Relaxed surfaces of Ca3Rb2Si4Te4O24 (R-3)

Miller indices refer to the conventional cell with roughly a = 5.0 Å, c = 64.9 Å. A slab's termination, or an adsorbate's site, needn't be the most stable one. Unless it was free, the lattice is the bulk crystal's, which may come from another functional.

A (01-12) slab (9 Ca, 72 O, 6 Rb, 12 Si and 12 Te atoms), relaxed in r2SCAN+rVV10 with the first 39 atoms held:
111
Lattice="4.9565 0 0 0 21.7943 0 0 0 28.6234" pbc="T T F"
O 4.094 2.15 12.163
O 3.341 16.826 12.205
O 0.999 5.083 12.451
Si 2.478 6.128 12.461
O 1.616 18.866 12.476
Te 0 17.816 12.565
O 3.909 7.14 12.825
O 3.482 21.766 12.943
Rb 2.478 9.949 12.967
O 0.518 11.629 13.111
Si 0 0.972 13.221
O 1.474 2.011 13.212
O 4.327 13.7 13.377
O 3.329 4.94 13.531
O 1.565 7.022 13.714
Ca 2.478 15.155 13.656
Te 0 5.926 13.877
O 0.611 16.598 13.93
O 4.344 18.637 14.2
Ca 2.478 20.104 14.312
O 0.612 21.57 14.423
O 4.345 1.815 14.693
Te 0 12.487 14.746
O 3.391 11.391 14.91
Ca 2.478 3.258 14.967
O 1.628 13.473 15.092
O 0.629 4.713 15.246
O 3.483 16.402 15.411
Si 0 17.441 15.402
O 4.439 6.784 15.513
Rb 2.478 8.464 15.657
O 1.474 18.441 15.68
O 1.048 11.273 15.799
Te 0 0.596 16.058
O 3.34 21.341 16.147
Si 2.478 12.285 16.163
O 3.958 13.33 16.172
O 1.616 1.586 16.418
O 0.862 16.263 16.461
O 1.781 17.92 7.156
Rb 0.488 12.045 7.768
O 3.587 5.629 8.137
O 4.193 19.678 8.142
O 1.317 7.355 8.237
O 1.525 0.633 8.34
Te 2.781 18.611 8.457
Si 4.927 6.471 8.617
O 3.793 2.432 8.808
O 3.04 11.903 8.96
Si 2.588 1.481 9.125
O 1.825 14.305 9.168
O 0.878 5.297 9.363
O 4.012 7.573 9.443
Te 2.465 6.414 9.603
Ca 0.139 15.549 9.717
O 3.235 17.24 9.668
Ca 0.286 21.129 9.694
O 1.833 19.254 9.95
O 3.17 0.279 10.284
Te 2.468 12.98 10.364
O 1.801 2.306 10.482
Ca 4.784 3.563 10.524
O 0.821 11.987 10.58
O 4.066 14.032 10.827
O 3.16 5.276 10.939
Rb 4.891 9.566 10.868
O 1.856 7.327 11.124
O 1.054 17.012 11.141
Si 2.506 18.04 11.214
O 3.955 19.022 11.444
O 3.466 11.906 11.646
O 0.865 0.096 11.896
Te 2.478 1.14 11.855
Si 4.94 12.86 11.887
O 1.457 13.886 11.875
O 3.5 4.527 16.748
Si 0.016 5.553 16.736
O 4.091 18.317 16.728
Te 2.479 17.273 16.769
O 1.49 6.507 16.978
O 1.001 21.185 17.179
Si 2.451 0.372 17.41
O 3.903 1.4 17.482
O 3.101 11.085 17.499
O 1.796 13.137 17.684
O 0.89 4.381 17.796
Rb 0.066 8.846 17.755
O 4.136 6.426 18.044
Ca 0.173 14.85 18.099
O 3.155 16.107 18.142
Te 2.489 5.433 18.259
O 1.786 18.133 18.34
O 3.123 20.953 18.673
Ca 4.818 2.863 18.906
Ca 4.671 19.078 18.93
O 1.722 1.173 18.955
Te 2.492 11.999 19.021
O 0.945 10.84 19.18
O 4.078 13.116 19.26
O 3.131 4.108 19.455
Si 2.368 16.932 19.499
O 1.916 6.51 19.664
O 1.163 15.981 19.815
Si 0.029 11.942 20.006
Te 2.175 21.596 20.167
O 3.432 17.78 20.283
O 3.64 11.058 20.386
O 1.369 12.784 20.486
O 0.763 20.529 20.481
Rb 4.469 6.367 20.855
O 3.175 0.493 21.467
